Relaxed structures from a DFT study of a free-standing (110) film of 12 cation layers cut from monoclinic (P21/c) ZrO2; bare

They can include metastable forms, forms that only their symmetry keeps from distorting, and reference structures, such as a clean host or a free molecule. Many lattices were held, and may come from another functional. Learned potentials proposed many of the starting structures, and made any amorphous part.

A film (48 O and 24 Zr atoms), relaxed in r2SCAN+rVV10:
72
Lattice="5.2913 0 0 -0.8144 7.2829 0 0 0 34.3" pbc="T T F"
O 3.344 2.086 7.001
O 0.572 1.99 7.053
O 2.226 6.376 7.14
O -0.468 5.77 7.335
Zr 4.684 3.682 7.366
Zr 4.582 0.333 7.494
O 1.053 3.994 8.502
Zr 2.025 2.173 8.623
Zr 1.201 6.037 8.784
O 3.686 3.556 9.021
O 0.743 0.44 9.094
O 3.412 0.53 9.208
O -0.255 5.513 10.636
O 2.398 5.605 10.551
O 2.023 2.619 10.714
Zr 4.658 0.002 10.875
Zr 3.752 3.86 11.073
O 4.664 2.034 11.304
O 1.127 0.288 12.042
Zr 1.167 5.74 12.333
Zr 1.128 2.292 12.518
O 2.96 6.917 12.666
O 2.532 4.018 12.815
O -0.113 4.062 12.772
O 2.403 1.832 14.199
O 5.044 1.76 14.258
O 1.141 6.208 14.355
Zr 3.822 3.542 14.488
Zr 3.751 0.095 14.676
O 3.784 5.535 15.01
O 0.322 3.819 15.651
Zr 1.168 1.976 15.985
Zr 0.291 5.811 16.179
O 2.969 3.139 16.309
O 5.168 0.31 16.4
O 2.522 0.248 16.458
O 1.577 5.346 17.842
O 4.222 5.284 17.899
O 1.129 2.454 17.991
Zr 2.993 7.066 18.121
Zr 2.93 3.617 18.315
O 3.776 1.774 18.649
O 0.314 0.059 19.289
Zr 0.348 5.499 19.624
Zr 0.276 2.051 19.811
O 2.143 6.668 19.945
O 4.346 3.834 20.041
O 1.696 3.762 20.101
O 4.212 1.531 21.528
O 1.567 1.575 21.484
O 0.324 5.96 21.634
Zr 2.97 3.3 21.782
Zr 2.119 7.136 21.966
O 2.972 5.305 22.258
O 4.726 3.559 22.995
Zr 0.348 1.733 23.226
Zr -0.56 5.591 23.425
O 2.076 2.975 23.585
O 4.355 0.08 23.664
O 0.887 7.271 23.749
O 0.686 5.063 25.092
O 3.355 5.153 25.206
O 0.413 2.037 25.278
Zr 2.084 6.84 25.516
Zr 2.074 3.42 25.677
O 3.046 1.6 25.798
Zr -0.484 5.26 26.806
Zr 4.707 1.912 26.933
O 3.752 7.107 26.965
O 3.528 3.603 27.247
O 1.058 6.501 27.159
O 0.755 3.507 27.299
